Relaxed structures: Fm-3m DyH2(110) on F-43m CdS(110)

4 cells of DyH2(110) on 3 of CdS(110), with [1-10] along [1-1-2]; the film is strained by −1.8% and −1.8% in the plane and +0.8% along its normal. The learned potential PET-MAD placed the film on the substrate, for up to three pairs of terminations. DFT then relaxed up to 6 Å on each side of the interface, with the rest of the substrate held and the rest of the film rigid, and the same atoms of each slab alone.

The interface (33 Cd, 28 Dy, 56 H and 33 S atoms), relaxed in r2SCAN+rVV10:
150
Lattice="4.1451 5.862 0 -8.2902 5.862 0 0 0 48" pbc="T T F"
S -2.065 1.59 6.804
S -6.21 7.452 6.804
S -2.065 7.452 6.804
Cd 0.007 0.443 7.452
Cd -4.138 6.305 7.452
Cd 0.007 6.305 7.452
Cd -2.067 2.965 8.901
Cd 2.078 2.965 8.901
Cd -2.067 8.827 8.901
S -4.14 4.418 9.07
S 0.005 4.418 9.07
S -4.14 10.28 9.07
S -2.069 1.511 11.041
S -6.214 7.373 11.041
S -2.069 7.373 11.041
Cd 0.003 0.048 11.135
Cd -4.142 5.91 11.135
Cd 0.003 5.91 11.135
Cd -2.072 2.931 13.145
Cd 2.072 2.931 13.145
S -4.145 4.396 13.145
S 0 4.397 13.145
Cd -2.072 8.793 13.145
S -4.145 10.258 13.145
Cd 0 0 15.218
S -2.073 1.466 15.218
Cd -4.145 5.862 15.218
Cd 0 5.862 15.218
S -6.218 7.327 15.218
S -2.073 7.328 15.218
Cd -2.072 2.931 17.291
Cd 2.072 2.931 17.291
S -4.145 4.396 17.291
S 0 4.397 17.291
Cd -2.072 8.793 17.291
S -4.145 10.258 17.291
Cd 0 0 19.363
S -2.073 1.466 19.363
Cd -4.145 5.862 19.363
Cd 0 5.862 19.363
S -6.218 7.327 19.363
S -2.073 7.328 19.363
Cd -2.072 2.931 21.435
Cd 2.072 2.931 21.435
S -4.145 4.396 21.435
S 0 4.397 21.435
Cd -2.072 8.793 21.435
S -4.145 10.258 21.435
S -6.235 7.096 23.322
Cd 0.093 5.878 23.522
Cd 3.983 5.905 23.46
S -2.016 7.259 23.455
Cd -4.068 5.763 23.63
S -2.084 1.651 23.706
S -4.16 9.814 25.052
Cd 1.831 2.723 25.262
Cd -1.865 8.789 25.462
S 0.106 4.513 25.655
Cd -2.022 3.134 25.898
S -4.157 4.602 25.949
Cd 3.314 4.762 27.211
S -1.571 7.364 27.538
S -6.752 7.529 27.559
Cd 0.445 5.547 28.129
S -2.087 1.911 28.197
Cd -4.794 6.155 28.277
Dy -4.184 3.185 29.244
Dy -0.031 0.598 29.583
Dy 2.139 3.369 29.724
H -2.333 4.27 29.804
H -4.06 10.064 29.843
Dy -2.124 6.401 29.859
H 0.138 2.682 30.029
H -2 8.562 30.043
H -0.224 7.208 30.139
H 2.359 5.443 30.201
H -6.425 7.194 30.287
H -3.169 2.684 31.454
Dy -1.127 3.519 31.462
H -5.174 4.144 31.524
Dy 1.041 6.333 31.549
H -1.02 1.294 31.556
H 1.045 4.115 31.592
H -7.304 5.688 31.606
H -1.02 5.707 31.639
H -5.184 8.603 31.633
Dy -3.099 9.358 31.648
Dy -5.143 6.324 31.667
H -3.106 7.201 31.677
H -3.124 5.041 31.859
H -0.048 2.744 33.375
Dy -4.123 3.498 33.383
H 2.041 5.673 33.433
Dy -2.108 6.336 33.447
H -6.223 7.121 33.412
H 0 7.123 33.422
Dy -0.012 0.54 33.472
Dy 2.045 3.462 33.492
H -2.009 4.123 33.489
H -2.043 8.563 33.466
H -4.169 10.059 33.475
H -4.196 5.693 33.562
H -1.038 1.257 35.297
H -3.131 2.737 35.296
Dy -1.049 3.462 35.296
H -5.183 4.188 35.297
H 1.035 4.188 35.297
H -7.276 5.668 35.296
H -1.058 5.668 35.296
Dy -5.194 6.393 35.296
Dy 1.024 6.393 35.296
H -3.11 7.119 35.297
H -5.204 8.599 35.296
Dy -3.121 9.324 35.296
Dy -0.012 0.532 37.133
Dy -4.157 3.463 37.133
Dy 2.06 3.463 37.133
Dy -2.085 6.394 37.133
H -0.041 2.752 37.152
H -2.059 4.178 37.153
H -4.186 5.683 37.152
H 2.032 5.683 37.152
H -6.204 7.109 37.153
H 0.014 7.109 37.153
H -2.113 8.614 37.152
H -4.131 10.04 37.153
H -1.043 1.26 38.999
H -3.131 2.738 38.996
Dy -1.05 3.465 39.041
H -5.188 4.191 38.999
H 1.029 4.191 38.999
H -7.277 5.669 38.996
H -1.059 5.669 38.996
Dy -5.195 6.396 39.041
Dy 1.022 6.396 39.041
H -3.116 7.122 38.999
H -5.204 8.6 38.996
Dy -3.123 9.327 39.041
Dy -0.01 0.533 40.687
Dy -4.155 3.465 40.687
Dy 2.063 3.465 40.687
Dy -2.082 6.396 40.687
H 0.011 2.722 41.006
H -2.107 4.218 40.999
H -4.134 5.653 41.006
H 2.083 5.653 41.006
H -6.252 7.149 40.999
H -0.035 7.149 40.999
H -2.062 8.584 41.006
H -4.18 10.08 40.999

The strained slab of Fm-3m DyH2(110) alone (28 Dy and 56 H atoms), relaxed in r2SCAN+rVV10:
84
Lattice="4.1451 5.862 0 -8.2902 5.862 0 0 0 25.6" pbc="T T F"
H 0.042 2.644 7.193
H -2.053 4.125 7.193
H -4.103 5.575 7.193
H 2.114 5.575 7.193
H -6.198 7.056 7.193
H 0.019 7.056 7.193
H -2.031 8.506 7.193
H -4.126 9.987 7.193
Dy 0.03 0.454 7.468
Dy -4.115 3.385 7.468
Dy 2.103 3.385 7.468
Dy -2.042 6.316 7.468
H -1.016 1.193 9.125
H -3.069 2.645 9.125
Dy -1.006 3.384 9.096
H -5.161 4.124 9.125
H 1.057 4.124 9.125
H -7.214 5.576 9.125
H -0.996 5.576 9.125
Dy -5.151 6.315 9.096
Dy 1.067 6.315 9.096
H -3.088 7.055 9.125
H -5.141 8.507 9.125
Dy -3.079 9.246 9.096
Dy 0.03 0.452 10.955
H -0.001 2.673 10.969
Dy -4.115 3.383 10.955
Dy 2.103 3.383 10.955
H -2.011 4.094 10.969
H -4.146 5.604 10.969
H 2.072 5.604 10.969
Dy -2.042 6.314 10.955
H -6.157 7.025 10.969
H 0.061 7.025 10.969
H -2.073 8.535 10.969
H -4.084 9.956 10.969
H -0.995 1.178 12.801
H -3.089 2.657 12.799
Dy -1.006 3.382 12.8
H -5.14 4.109 12.801
H 1.077 4.109 12.801
H -7.234 5.588 12.799
H -1.016 5.588 12.799
Dy -5.151 6.313 12.8
Dy 1.066 6.313 12.8
H -3.068 7.04 12.801
H -5.161 8.519 12.799
Dy -3.079 9.244 12.8
Dy 0.03 0.452 14.636
Dy -4.115 3.383 14.636
Dy 2.103 3.383 14.636
Dy -2.043 6.314 14.636
H 0.002 2.672 14.655
H -2.016 4.098 14.656
H -4.144 5.603 14.655
H 2.074 5.603 14.655
H -6.161 7.029 14.656
H 0.056 7.029 14.656
H -2.071 8.534 14.655
H -4.089 9.96 14.656
H -1.001 1.18 16.503
H -3.089 2.658 16.5
Dy -1.008 3.385 16.544
H -5.146 4.111 16.503
H 1.072 4.111 16.503
H -7.234 5.589 16.5
H -1.017 5.589 16.5
Dy -5.153 6.316 16.544
Dy 1.065 6.316 16.544
H -3.073 7.042 16.503
H -5.162 8.52 16.5
Dy -3.08 9.247 16.544
Dy 0.033 0.454 18.191
Dy -4.112 3.385 18.191
Dy 2.105 3.385 18.191
Dy -2.04 6.316 18.191
H 0.053 2.642 18.509
H -2.065 4.139 18.502
H -4.092 5.573 18.509
H 2.126 5.573 18.509
H -6.21 7.07 18.502
H 0.008 7.07 18.502
H -2.019 8.504 18.509
H -4.137 10.001 18.502
